Relaxed structures from a DFT study of interstitial H at the coincidence interface of Si-terminated CoSi2(111) with Ru(0001)

They can include metastable forms and reference structures, such as a clean host or a free molecule. Learned potentials proposed many of the starting structures, and made any amorphous part.

A periodic cell (Co35HRu52Si70), relaxed in r2SCAN with the first 34 atoms held:
158
Lattice="9.3964 3.255 0 -7.5171 6.51 0 5.6379 -1.085 23.7908" pbc="T T T"
Ru 3.912 2.855 18.976
Ru 2.38 4.944 18.976
Ru 4.955 5.226 18.976
Ru 8.289 0.727 19.127
Ru 1.214 2.445 19.085
Ru 6.659 3.095 19.085
Ru 12.126 3.571 19.127
Ru 7.745 5.472 19.127
Ru 3.374 7.486 19.085
Ru 5.478 0.576 19.239
Ru -0.377 4.727 19.239
Ru 6.146 7.722 19.239
Ru 9.387 3.257 19.702
Si 7.393 1.989 21.032
Si 11.482 2.164 21.032
Si -1.889 5.427 21.043
Si 9.285 5.617 21.032
Si 3.792 1.95 21.06
Si 1.656 5.5 21.06
Si 5.798 5.575 21.06
Co 3.749 4.342 21.362
Co 9.461 1.158 21.522
Co 7.531 4.242 21.522
Co 11.167 4.371 21.522
Co 5.596 1.034 21.928
Co -0.04 4.396 21.928
Co 5.69 7.596 21.928
Si 1.897 3.27 22.482
Si 5.603 3.274 22.482
Si 9.387 3.257 22.494
Si 3.747 6.482 22.482
Si 7.528 0.05 22.628
Si 13.093 3.25 22.628
Si 7.539 6.47 22.628
Si -1.889 5.428 0.127
Si 3.771 2.185 0.171
Si 1.869 5.404 0.173
Si 5.607 5.44 0.172
Si -0.012 2.174 0.365
Si -5.647 5.431 0.365
Si -0.008 8.682 0.364
Co -3.724 4.33 0.975
Co 3.748 4.341 0.962
Co -0.024 4.387 0.976
Co -1.921 7.564 0.975
Co 1.911 1.113 1.077
Co 7.464 4.366 1.077
Co 1.871 7.549 1.077
Si 5.596 3.233 1.785
Si -1.875 3.281 1.818
Si 1.864 3.295 1.784
Si 9.386 3.256 1.814
Si -3.754 6.485 1.817
Si -0.039 6.512 1.818
Si 3.783 6.494 1.784
Si -3.765 4.342 3.309
Si -0.01 4.348 3.309
Si 3.749 4.343 3.288
Si -1.893 7.597 3.309
Si 1.88 1.089 3.361
Si 7.503 4.354 3.36
Si 1.864 7.59 3.36
Co -1.893 3.273 4.115
Co 1.88 3.266 4.076
Co 5.615 3.263 4.078
Co 9.386 3.258 4.093
Co -3.755 6.508 4.113
Co -0.021 6.503 4.115
Co 3.75 6.498 4.076
Si -0.005 2.18 4.825
Si 7.497 2.171 4.824
Si 3.752 8.672 4.824
Si 3.752 2.174 4.88
Si -1.891 5.427 4.905
Si 1.868 5.421 4.88
Si 5.623 5.429 4.88
Si -1.927 3.278 6.406
Si 1.9 3.259 6.371
Si 5.612 3.288 6.373
Si 9.386 3.259 6.373
Si -3.734 6.538 6.406
Si -0.006 6.472 6.406
Si 3.733 6.487 6.371
Co 7.461 2.145 7.107
Co -0.012 2.225 7.108
Co 3.794 8.659 7.106
Co 3.783 2.207 7.216
Co -1.89 5.429 7.237
Co 1.882 5.38 7.215
Co 5.581 5.442 7.216
Si 1.865 1.088 7.816
Si 7.507 4.338 7.815
Si 1.871 7.598 7.815
Si 5.605 1.074 8.024
Si -0.011 4.368 8.023
Si 5.649 7.585 8.023
Si 3.748 4.342 8.067
Si 3.805 8.69 9.35
Si 7.483 2.121 9.35
Si -0.045 2.22 9.35
Si 3.753 2.204 9.504
Si -1.89 5.429 9.501
Si 1.892 5.41 9.502
Si 5.599 5.419 9.503
Co 1.805 1.092 10.035
Co 7.534 4.287 10.036
Co 1.903 7.652 10.034
Co 5.553 1.017 10.47
Co -0.034 4.443 10.47
Co 5.725 7.569 10.47
Co 3.748 4.344 10.622
Si 1.703 3.106 10.927
Si 5.84 3.191 10.925
Si 9.385 3.257 10.915
Si 3.697 6.732 10.925
Si 3.518 0.018 10.966
Si 7.607 6.308 10.966
Si 0.119 6.703 10.967
Ru -1.89 5.431 12.279
Ru 1.431 1.014 12.689
Ru 7.787 4.003 12.687
Ru 2.023 8.01 12.687
Ru 4.132 1.198 12.914
Ru 6.721 1.446 12.867
Ru -0.248 3.216 12.868
Ru 0.833 5.579 12.915
Ru 6.279 6.25 12.916
Ru 4.769 8.364 12.867
Ru 2.54 3.459 13.019
Ru 5.117 3.739 13.018
Ru 3.586 5.83 13.018
H 9.384 3.254 13.17
Ru 2.747 0.245 14.918
Ru 1.121 2.446 14.94
Ru 6.704 3.013 14.939
Ru 9.386 3.256 14.946
Ru 7.797 5.521 14.918
Ru 0.703 7.256 14.918
Ru 3.422 7.566 14.938
Ru 5.508 0.452 14.958
Ru 3.92 2.702 15.028
Ru -0.498 4.763 14.961
Ru 2.245 5.013 15.029
Ru 5.081 5.309 15.029
Ru 6.237 7.811 14.959
Ru 9.507 1.712 17.05
Ru 2.413 3.376 16.966
Ru 5.253 3.67 16.965
Ru 7.986 3.925 17.048
Ru 3.577 5.984 16.966
Ru 4.073 1.117 17.056
Ru 6.792 1.423 17.078
Ru -0.304 3.166 17.078
Ru 10.663 4.135 17.05
Ru -1.889 5.428 17.13
Ru 0.793 5.674 17.055
Ru 6.377 6.236 17.054
Ru 4.754 8.441 17.079

A slab (Co35HRu52Si70), relaxed in r2SCAN with the first 34 atoms held:
158
Lattice="9.3964 3.255 0 -7.5171 6.51 0 0 0 34.78" pbc="T T F"
Ru 3.912 2.855 12.574
Ru 2.38 4.944 12.574
Ru 4.955 5.226 12.574
Ru -1.651 2.217 12.725
Ru 1.214 2.445 12.683
Ru 6.659 3.095 12.683
Ru -4.788 6.826 12.725
Ru 0.772 7.237 12.725
Ru 3.374 7.486 12.683
Ru -3.25 4.467 12.837
Ru -0.377 4.727 12.837
Ru -2.039 7.086 12.837
Ru 9.387 3.257 13.3
Si -0.111 2.362 14.631
Si -5.432 5.419 14.631
Si -1.889 5.427 14.641
Si -0.124 8.499 14.631
Si 3.792 1.951 14.658
Si 1.656 5.5 14.658
Si 5.798 5.575 14.658
Co 3.749 4.342 14.96
Co 1.771 1.116 15.12
Co 7.531 4.242 15.12
Co 1.944 7.668 15.12
Co -3.706 4.341 15.526
Co -0.04 4.396 15.526
Co -1.921 7.544 15.526
Si 1.897 3.27 16.08
Si 5.603 3.274 16.08
Si 9.387 3.257 16.092
Si 3.747 6.482 16.08
Si -1.857 3.215 16.226
Si -3.821 6.505 16.226
Si 0.011 6.56 16.226
H 3.75 4.347 5.468
Ru 1.303 0.904 6.506
Ru -3.026 2.95 6.52
Ru -0.307 3.174 6.522
Ru 2.449 3.406 6.483
Ru 5.21 3.674 6.483
Ru 7.952 3.938 6.504
Ru -4.629 5.183 6.523
Ru -1.886 5.422 6.526
Ru 0.826 5.677 6.519
Ru 3.597 5.936 6.482
Ru -3.46 7.651 6.519
Ru -0.723 7.922 6.521
Ru 2.002 8.177 6.505
Ru -1.588 2.255 8.541
Ru 1.117 2.477 8.525
Ru 3.913 2.736 8.508
Ru 6.682 2.992 8.525
Ru 9.387 3.256 8.53
Ru 2.279 5.002 8.508
Ru 5.058 5.282 8.508
Ru -4.78 6.75 8.541
Ru 0.707 7.268 8.54
Ru 3.452 7.553 8.526
Ru -3.186 4.534 8.565
Ru -0.466 4.748 8.566
Ru -2.011 6.995 8.564
Ru 2.431 3.393 10.539
Ru 5.231 3.674 10.54
Ru 3.587 5.959 10.54
Ru -3.04 2.961 10.633
Ru 0.824 5.663 10.633
Ru -3.448 7.66 10.633
Ru 1.267 0.892 10.662
Ru -0.295 3.168 10.684
Ru 7.978 3.916 10.664
Ru -4.642 5.177 10.684
Ru -1.888 5.428 10.724
Ru -0.729 7.937 10.684
Ru 2.002 8.217 10.663
Si 3.747 4.342 17.514
Si 1.847 1.096 17.562
Si 7.508 4.318 17.562
Si 1.888 7.611 17.562
Si -3.769 4.337 17.752
Si -0.008 4.345 17.752
Si -1.895 7.598 17.752
Co 1.915 3.242 18.367
Co 5.614 3.304 18.368
Co 9.385 3.256 18.36
Co 3.712 6.477 18.368
Co -1.885 3.21 18.473
Co -3.812 6.529 18.473
Co 0.026 6.538 18.473
Si 0.026 2.156 19.181
Si 3.765 2.191 19.204
Si -5.68 5.4 19.182
Si -1.891 5.425 19.213
Si 1.877 5.397 19.204
Si 5.599 5.431 19.205
Si -0.018 8.719 19.182
Si 1.876 3.249 20.704
Si 5.625 3.264 20.704
Si 9.384 3.254 20.693
Si 3.737 6.504 20.704
Si -1.892 3.252 20.76
Si -3.774 6.51 20.76
Si -0.011 6.511 20.761
Co -0.001 2.161 21.476
Co 3.753 2.175 21.496
Co -5.663 5.415 21.477
Co -1.892 5.423 21.503
Co 1.868 5.412 21.496
Co 5.615 5.426 21.497
Co -0.013 8.692 21.477
Si 1.87 1.077 22.242
Si 7.505 4.343 22.243
Si 1.859 7.59 22.242
Si -3.781 4.339 22.25
Si -0.012 4.329 22.25
Si 3.744 4.337 22.25
Si -1.888 7.597 22.251
Si -0.01 2.162 23.786
Si 3.749 2.164 23.799
Si -5.656 5.416 23.787
Si -1.893 5.419 23.802
Si 1.864 5.415 23.799
Si 5.621 5.422 23.799
Si -0.014 8.68 23.787
Co 1.869 1.075 24.544
Co 7.504 4.339 24.545
Co 1.86 7.586 24.545
Co -3.776 4.336 24.552
Co -0.015 4.329 24.552
Co 3.744 4.332 24.551
Co -1.888 7.589 24.552
Si -1.895 3.249 25.341
Si 1.866 3.243 25.335
Si 5.628 3.248 25.334
Si -3.768 6.503 25.34
Si -0.014 6.498 25.342
Si 3.743 6.503 25.334
Si 1.866 9.756 25.327
Si 1.866 1.076 26.849
Si 7.503 4.335 26.85
Si 1.862 7.587 26.85
Si -3.773 4.334 26.853
Si -0.016 4.332 26.853
Si 3.744 4.332 26.855
Si -1.893 7.586 26.853
Co -1.894 3.245 27.629
Co 1.866 3.244 27.62
Co 5.625 3.247 27.62
Co -3.773 6.501 27.628
Co -0.014 6.5 27.63
Co 3.743 6.501 27.62
Co 1.865 9.756 27.613
Si -0.014 2.159 28.275
Si 3.746 2.161 28.277
Si -5.654 5.416 28.275
Si -1.894 5.416 28.283
Si 1.865 5.414 28.277
Si 5.623 5.417 28.277
Si -0.013 8.672 28.276

A slab (Co35HRu52Si70), relaxed in r2SCAN with the first 34 atoms held:
158
Lattice="9.3964 3.255 0 -7.5171 6.51 0 0 0 34.78" pbc="T T F"
Ru 3.912 2.855 12.574
Ru 2.38 4.944 12.574
Ru 4.955 5.226 12.574
Ru -1.651 2.217 12.725
Ru 1.214 2.445 12.683
Ru 6.659 3.095 12.683
Ru -4.788 6.826 12.725
Ru 0.772 7.237 12.725
Ru 3.374 7.486 12.683
Ru -3.25 4.467 12.837
Ru -0.377 4.727 12.837
Ru -2.039 7.086 12.837
Ru 9.387 3.257 13.3
Si -0.111 2.362 14.631
Si -5.432 5.419 14.631
Si -1.889 5.427 14.641
Si -0.124 8.499 14.631
Si 3.792 1.951 14.658
Si 1.656 5.5 14.658
Si 5.798 5.575 14.658
Co 3.749 4.342 14.96
Co 1.771 1.116 15.12
Co 7.531 4.242 15.12
Co 1.944 7.668 15.12
Co -3.706 4.341 15.526
Co -0.04 4.396 15.526
Co -1.921 7.544 15.526
Si 1.897 3.27 16.08
Si 5.603 3.274 16.08
Si 9.387 3.257 16.092
Si 3.747 6.482 16.08
Si -1.857 3.215 16.226
Si -3.821 6.505 16.226
Si 0.011 6.56 16.226
H 1.872 9.757 5.532
Ru 1.332 0.932 6.478
Ru -3.032 2.926 6.521
Ru -0.312 3.183 6.521
Ru 2.443 3.402 6.508
Ru 5.217 3.673 6.507
Ru 7.912 3.952 6.478
Ru -4.617 5.18 6.52
Ru -1.888 5.425 6.523
Ru 0.851 5.679 6.521
Ru 3.592 5.944 6.508
Ru -3.476 7.666 6.52
Ru -0.73 7.912 6.519
Ru 2.008 8.136 6.477
Ru -1.591 2.259 8.544
Ru 1.119 2.485 8.519
Ru 3.912 2.737 8.517
Ru 6.672 2.988 8.517
Ru 9.388 3.254 8.532
Ru 2.282 5 8.518
Ru 5.057 5.28 8.518
Ru -4.776 6.75 8.543
Ru 0.705 7.263 8.543
Ru 3.459 7.547 8.518
Ru -3.185 4.535 8.563
Ru -0.468 4.747 8.564
Ru -2.011 6.994 8.562
Ru 2.429 3.392 10.542
Ru 5.232 3.673 10.543
Ru 3.588 5.961 10.543
Ru -3.04 2.961 10.634
Ru 0.823 5.664 10.634
Ru -3.448 7.658 10.634
Ru 1.268 0.894 10.654
Ru -0.295 3.167 10.683
Ru 7.975 3.916 10.655
Ru -4.644 5.177 10.683
Ru -1.889 5.428 10.725
Ru -0.728 7.938 10.683
Ru 2.004 8.214 10.655
Si 3.748 4.342 17.513
Si 1.847 1.096 17.562
Si 7.508 4.318 17.562
Si 1.888 7.611 17.562
Si -3.768 4.337 17.752
Si -0.008 4.345 17.752
Si -1.895 7.598 17.752
Co 1.915 3.242 18.367
Co 5.614 3.304 18.368
Co 9.385 3.256 18.36
Co 3.712 6.477 18.368
Co -1.885 3.21 18.473
Co -3.812 6.529 18.473
Co 0.026 6.538 18.473
Si 0.026 2.156 19.181
Si 3.766 2.191 19.205
Si -5.679 5.4 19.182
Si -1.89 5.425 19.213
Si 1.878 5.397 19.204
Si 5.599 5.431 19.205
Si -0.018 8.719 19.182
Si 1.876 3.249 20.704
Si 5.626 3.265 20.704
Si 9.385 3.254 20.693
Si 3.738 6.504 20.704
Si -1.891 3.252 20.76
Si -3.773 6.51 20.76
Si -0.011 6.511 20.761
Co -0.001 2.161 21.476
Co 3.754 2.175 21.497
Co -5.662 5.416 21.477
Co -1.892 5.423 21.503
Co 1.868 5.413 21.496
Co 5.615 5.427 21.497
Co -0.013 8.692 21.477
Si 1.87 1.077 22.242
Si 7.505 4.343 22.243
Si 1.86 7.59 22.243
Si -3.78 4.339 22.25
Si -0.011 4.329 22.25
Si 3.745 4.337 22.25
Si -1.887 7.598 22.251
Si -0.009 2.162 23.786
Si 3.75 2.165 23.799
Si -5.655 5.417 23.787
Si -1.893 5.42 23.802
Si 1.865 5.416 23.799
Si 5.622 5.422 23.8
Si -0.013 8.68 23.787
Co 1.87 1.075 24.544
Co 7.505 4.339 24.545
Co 1.861 7.587 24.545
Co -3.775 4.337 24.552
Co -0.014 4.329 24.552
Co 3.745 4.333 24.551
Co -1.888 7.59 24.552
Si -1.894 3.249 25.342
Si 1.867 3.243 25.335
Si 5.629 3.248 25.334
Si -3.767 6.503 25.341
Si -0.013 6.498 25.342
Si 3.743 6.503 25.334
Si 1.867 9.757 25.327
Si 1.867 1.077 26.849
Si 7.503 4.335 26.85
Si 1.863 7.587 26.85
Si -3.772 4.334 26.853
Si -0.016 4.333 26.853
Si 3.745 4.333 26.855
Si -1.892 7.587 26.853
Co -1.893 3.246 27.63
Co 1.867 3.244 27.62
Co 5.626 3.248 27.62
Co -3.772 6.502 27.628
Co -0.013 6.501 27.63
Co 3.743 6.501 27.62
Co 1.866 9.756 27.613
Si -0.013 2.16 28.276
Si 3.747 2.161 28.277
Si -5.653 5.416 28.275
Si -1.893 5.416 28.283
Si 1.865 5.415 28.277
Si 5.623 5.417 28.277
Si -0.012 8.672 28.276

A slab (Co35HRu52Si70), relaxed in r2SCAN with the first 34 atoms held:
158
Lattice="9.3964 3.255 0 -7.5171 6.51 0 0 0 34.78" pbc="T T F"
Ru 3.912 2.855 12.574
Ru 2.38 4.944 12.574
Ru 4.955 5.226 12.574
Ru -1.651 2.217 12.725
Ru 1.214 2.445 12.683
Ru 6.659 3.095 12.683
Ru -4.788 6.826 12.725
Ru 0.772 7.237 12.725
Ru 3.374 7.486 12.683
Ru -3.25 4.467 12.837
Ru -0.377 4.727 12.837
Ru -2.039 7.086 12.837
Ru 9.387 3.257 13.3
Si -0.111 2.362 14.631
Si -5.432 5.419 14.631
Si -1.889 5.427 14.641
Si -0.124 8.499 14.631
Si 3.792 1.951 14.658
Si 1.656 5.5 14.658
Si 5.798 5.575 14.658
Co 3.749 4.342 14.96
Co 1.771 1.116 15.12
Co 7.531 4.242 15.12
Co 1.944 7.668 15.12
Co -3.706 4.341 15.526
Co -0.04 4.396 15.526
Co -1.921 7.544 15.526
Si 1.897 3.27 16.08
Si 5.603 3.274 16.08
Si 9.387 3.257 16.092
Si 3.747 6.482 16.08
Si -1.857 3.215 16.226
Si -3.821 6.505 16.226
Si 0.011 6.56 16.226
Ru 1.298 0.908 6.505
Ru -3.038 2.942 6.517
Ru -0.305 3.17 6.52
Ru 2.449 3.412 6.503
Ru 5.206 3.676 6.503
Ru 7.95 3.931 6.504
Ru -4.63 5.182 6.52
Ru -1.886 5.424 6.523
Ru 0.841 5.671 6.517
Ru 3.6 5.932 6.503
Ru -3.462 7.665 6.517
Ru -0.721 7.922 6.518
Ru 2.006 8.181 6.504
Ru -1.592 2.255 8.539
Ru 1.123 2.482 8.517
Ru 3.912 2.736 8.513
Ru 6.674 2.993 8.517
Ru 9.388 3.256 8.533
Ru 2.28 5.003 8.514
Ru 5.059 5.282 8.514
Ru -4.779 6.754 8.539
Ru 0.709 7.266 8.539
Ru 3.455 7.546 8.518
Ru -3.184 4.533 8.562
Ru -0.466 4.749 8.562
Ru -2.012 6.995 8.561
Ru 2.43 3.393 10.542
Ru 5.231 3.674 10.542
Ru 3.588 5.96 10.542
Ru -3.04 2.961 10.634
Ru 0.824 5.664 10.634
Ru -3.448 7.659 10.634
Ru 1.266 0.893 10.66
Ru -0.296 3.167 10.681
Ru 7.978 3.916 10.661
Ru -4.642 5.178 10.681
Ru -1.888 5.428 10.723
Ru -0.728 7.937 10.682
Ru 2.003 8.217 10.66
Si 3.749 4.342 17.512
Si 1.848 1.096 17.562
Si 7.509 4.319 17.562
Si 1.888 7.611 17.563
Si -3.767 4.337 17.752
Si -0.007 4.346 17.753
Si -1.895 7.597 17.753
Co 1.917 3.241 18.366
Co 5.615 3.303 18.367
Co 9.385 3.257 18.36
Co 3.713 6.478 18.366
Co -1.883 3.211 18.472
Co -3.812 6.528 18.473
Co 0.026 6.539 18.474
Si 0.028 2.157 19.181
Si 3.767 2.19 19.203
Si -5.679 5.4 19.182
Si -1.89 5.425 19.213
Si 1.879 5.397 19.199
Si 5.601 5.431 19.2
Si -0.017 8.72 19.181
Si 1.879 3.25 20.704
Si 5.629 3.264 20.704
Si 9.386 3.256 20.694
Si 3.74 6.505 20.703
Si -1.887 3.253 20.761
Si -3.772 6.508 20.761
Si -0.01 6.512 20.764
Co 0.003 2.165 21.475
Co 3.757 2.173 21.494
Co -5.663 5.415 21.477
Co -1.89 5.424 21.503
Co 1.871 5.414 21.49
Co 5.619 5.427 21.489
Co -0.01 8.692 21.476
Si 1.873 1.077 22.243
Si -3.779 4.339 22.25
Si 3.748 4.337 22.243
Si 7.509 4.346 22.242
Si -0.008 4.332 22.257
Si -1.885 7.598 22.258
Si 1.861 7.589 22.251
Si -0.004 2.173 23.787
Si 3.758 2.158 23.799
Si -5.66 5.414 23.788
Si -1.891 5.42 23.801
Si 1.871 5.416 23.792
Si 5.628 5.423 23.791
Si -0.009 8.684 23.786
Co 1.871 1.075 24.543
Co -3.775 4.336 24.547
Co 3.753 4.329 24.538
Co 7.512 4.345 24.542
Co -0.009 4.343 24.56
Co -1.876 7.586 24.561
Co 1.854 7.582 24.556
Si 1.873 3.245 25.333
Si 5.639 3.248 25.331
Si -1.89 3.255 25.341
Si -3.763 6.501 25.341
Si 3.745 6.499 25.331
Si 1.87 9.758 25.332
Si -0.014 6.502 25.378
Si 1.867 1.081 26.847
Si -3.777 4.33 26.845
Si 3.767 4.323 26.828
Si 7.508 4.346 26.844
Si -0.009 4.337 26.852
Si -1.875 7.581 26.865
Si 1.868 7.582 26.851
Co 5.629 3.25 27.618
Co -1.882 3.255 27.634
Co 1.87 3.257 27.621
Co -3.771 6.508 27.627
Co 3.739 6.493 27.62
Co 1.87 9.748 27.623
Co -0.01 6.501 27.736
Si -0.006 2.157 28.274
Si 3.744 2.167 28.277
Si -5.642 5.412 28.273
Si -1.935 5.405 28.276
Si 1.907 5.394 28.285
Si 5.63 5.423 28.285
Si -0.017 8.717 28.271
H 0.616 6.138 29.151

A slab (Co35HRu52Si70), relaxed in r2SCAN with the first 34 atoms held:
158
Lattice="9.3964 3.255 0 -7.5171 6.51 0 0 0 34.78" pbc="T T F"
Ru 3.912 2.855 12.574
Ru 2.38 4.944 12.574
Ru 4.955 5.226 12.574
Ru -1.651 2.217 12.725
Ru 1.214 2.445 12.683
Ru 6.659 3.095 12.683
Ru -4.788 6.826 12.725
Ru 0.772 7.237 12.725
Ru 3.374 7.486 12.683
Ru -3.25 4.467 12.837
Ru -0.377 4.727 12.837
Ru -2.039 7.086 12.837
Ru 9.387 3.257 13.3
Si -0.111 2.362 14.631
Si -5.432 5.419 14.631
Si -1.889 5.427 14.641
Si -0.124 8.499 14.631
Si 3.792 1.951 14.658
Si 1.656 5.5 14.658
Si 5.798 5.575 14.658
Co 3.749 4.342 14.96
Co 1.771 1.116 15.12
Co 7.531 4.242 15.12
Co 1.944 7.668 15.12
Co -3.706 4.341 15.526
Co -0.04 4.396 15.526
Co -1.921 7.544 15.526
Si 1.897 3.27 16.08
Si 5.603 3.274 16.08
Si 9.387 3.257 16.092
Si 3.747 6.482 16.08
Si -1.857 3.215 16.226
Si -3.821 6.505 16.226
Si 0.011 6.56 16.226
H -6.073 5.828 5.466
Ru 1.298 0.917 6.484
Ru -3.039 2.941 6.519
Ru -0.312 3.168 6.521
Ru 2.451 3.41 6.505
Ru 5.207 3.673 6.507
Ru 7.932 3.942 6.505
Ru -4.628 5.178 6.497
Ru -1.883 5.429 6.523
Ru 0.843 5.67 6.518
Ru 3.601 5.913 6.503
Ru -3.448 7.675 6.517
Ru -0.723 7.927 6.52
Ru 2.009 8.169 6.483
Ru -1.595 2.257 8.541
Ru 1.12 2.489 8.524
Ru 3.91 2.735 8.516
Ru 6.675 2.992 8.52
Ru 9.387 3.255 8.525
Ru 2.279 4.998 8.514
Ru 5.061 5.282 8.517
Ru -4.777 6.753 8.53
Ru 0.702 7.261 8.549
Ru 3.459 7.542 8.51
Ru -3.178 4.532 8.571
Ru -0.466 4.749 8.561
Ru -2.007 6.995 8.561
Ru 2.43 3.393 10.544
Ru 5.231 3.673 10.543
Ru 3.587 5.96 10.54
Ru -3.041 2.962 10.637
Ru 0.826 5.661 10.636
Ru -3.448 7.658 10.631
Ru 1.269 0.896 10.652
Ru -0.298 3.166 10.684
Ru 7.979 3.916 10.659
Ru -4.642 5.177 10.677
Ru -1.889 5.431 10.726
Ru -0.728 7.937 10.685
Ru 2.005 8.211 10.652
Si 3.747 4.343 17.513
Si 1.846 1.097 17.562
Si 7.507 4.319 17.562
Si 1.887 7.611 17.562
Si -3.769 4.338 17.752
Si -0.009 4.346 17.752
Si -1.896 7.599 17.752
Co 1.914 3.243 18.367
Co 5.613 3.305 18.368
Co 9.384 3.257 18.36
Co 3.711 6.478 18.368
Co -1.886 3.211 18.473
Co -3.813 6.53 18.473
Co 0.025 6.54 18.473
Si 0.025 2.157 19.181
Si 3.764 2.192 19.204
Si -5.68 5.401 19.182
Si -1.892 5.426 19.213
Si 1.876 5.398 19.204
Si 5.598 5.432 19.205
Si -0.019 8.72 19.182
Si 1.874 3.251 20.703
Si 5.624 3.267 20.704
Si 9.383 3.256 20.693
Si 3.736 6.506 20.704
Si -1.893 3.254 20.761
Si -3.775 6.512 20.76
Si -0.013 6.513 20.761
Co -0.003 2.163 21.476
Co 3.752 2.177 21.496
Co -5.664 5.417 21.477
Co -1.894 5.425 21.503
Co 1.866 5.415 21.496
Co 5.613 5.429 21.497
Co -0.015 8.694 21.477
Si 1.868 1.079 22.241
Si 3.742 4.339 22.25
Si 7.503 4.345 22.242
Si 1.857 7.592 22.242
Si -3.783 4.341 22.25
Si -0.014 4.331 22.25
Si -1.89 7.6 22.25
Si -0.012 2.165 23.786
Si 3.746 2.167 23.799
Si -5.659 5.419 23.786
Si -1.896 5.422 23.802
Si 1.862 5.418 23.799
Si 5.619 5.425 23.799
Si -0.017 8.683 23.786
Co 1.866 1.078 24.544
Co 7.501 4.342 24.545
Co 1.857 7.589 24.545
Co -3.779 4.339 24.552
Co -0.018 4.332 24.552
Co 3.742 4.335 24.551
Co -1.891 7.592 24.552
Si 1.863 3.246 25.334
Si 9.381 3.249 25.327
Si -1.897 3.252 25.341
Si 5.625 3.251 25.334
Si -3.771 6.505 25.34
Si -0.016 6.501 25.342
Si 3.74 6.506 25.334
Si 1.863 1.08 26.849
Si 7.5 4.338 26.849
Si 1.859 7.59 26.85
Si -3.776 4.337 26.853
Si -0.02 4.335 26.853
Si 3.741 4.335 26.855
Si -1.896 7.59 26.853
Co -1.897 3.249 27.629
Co 1.862 3.247 27.62
Co 9.379 3.249 27.613
Co 5.622 3.25 27.62
Co -3.776 6.505 27.628
Co -0.017 6.503 27.629
Co 3.739 6.504 27.619
Si -0.017 2.163 28.275
Si 3.743 2.164 28.277
Si -5.657 5.419 28.274
Si -1.897 5.419 28.283
Si 1.861 5.418 28.277
Si 5.619 5.42 28.277
Si -0.016 8.675 28.276
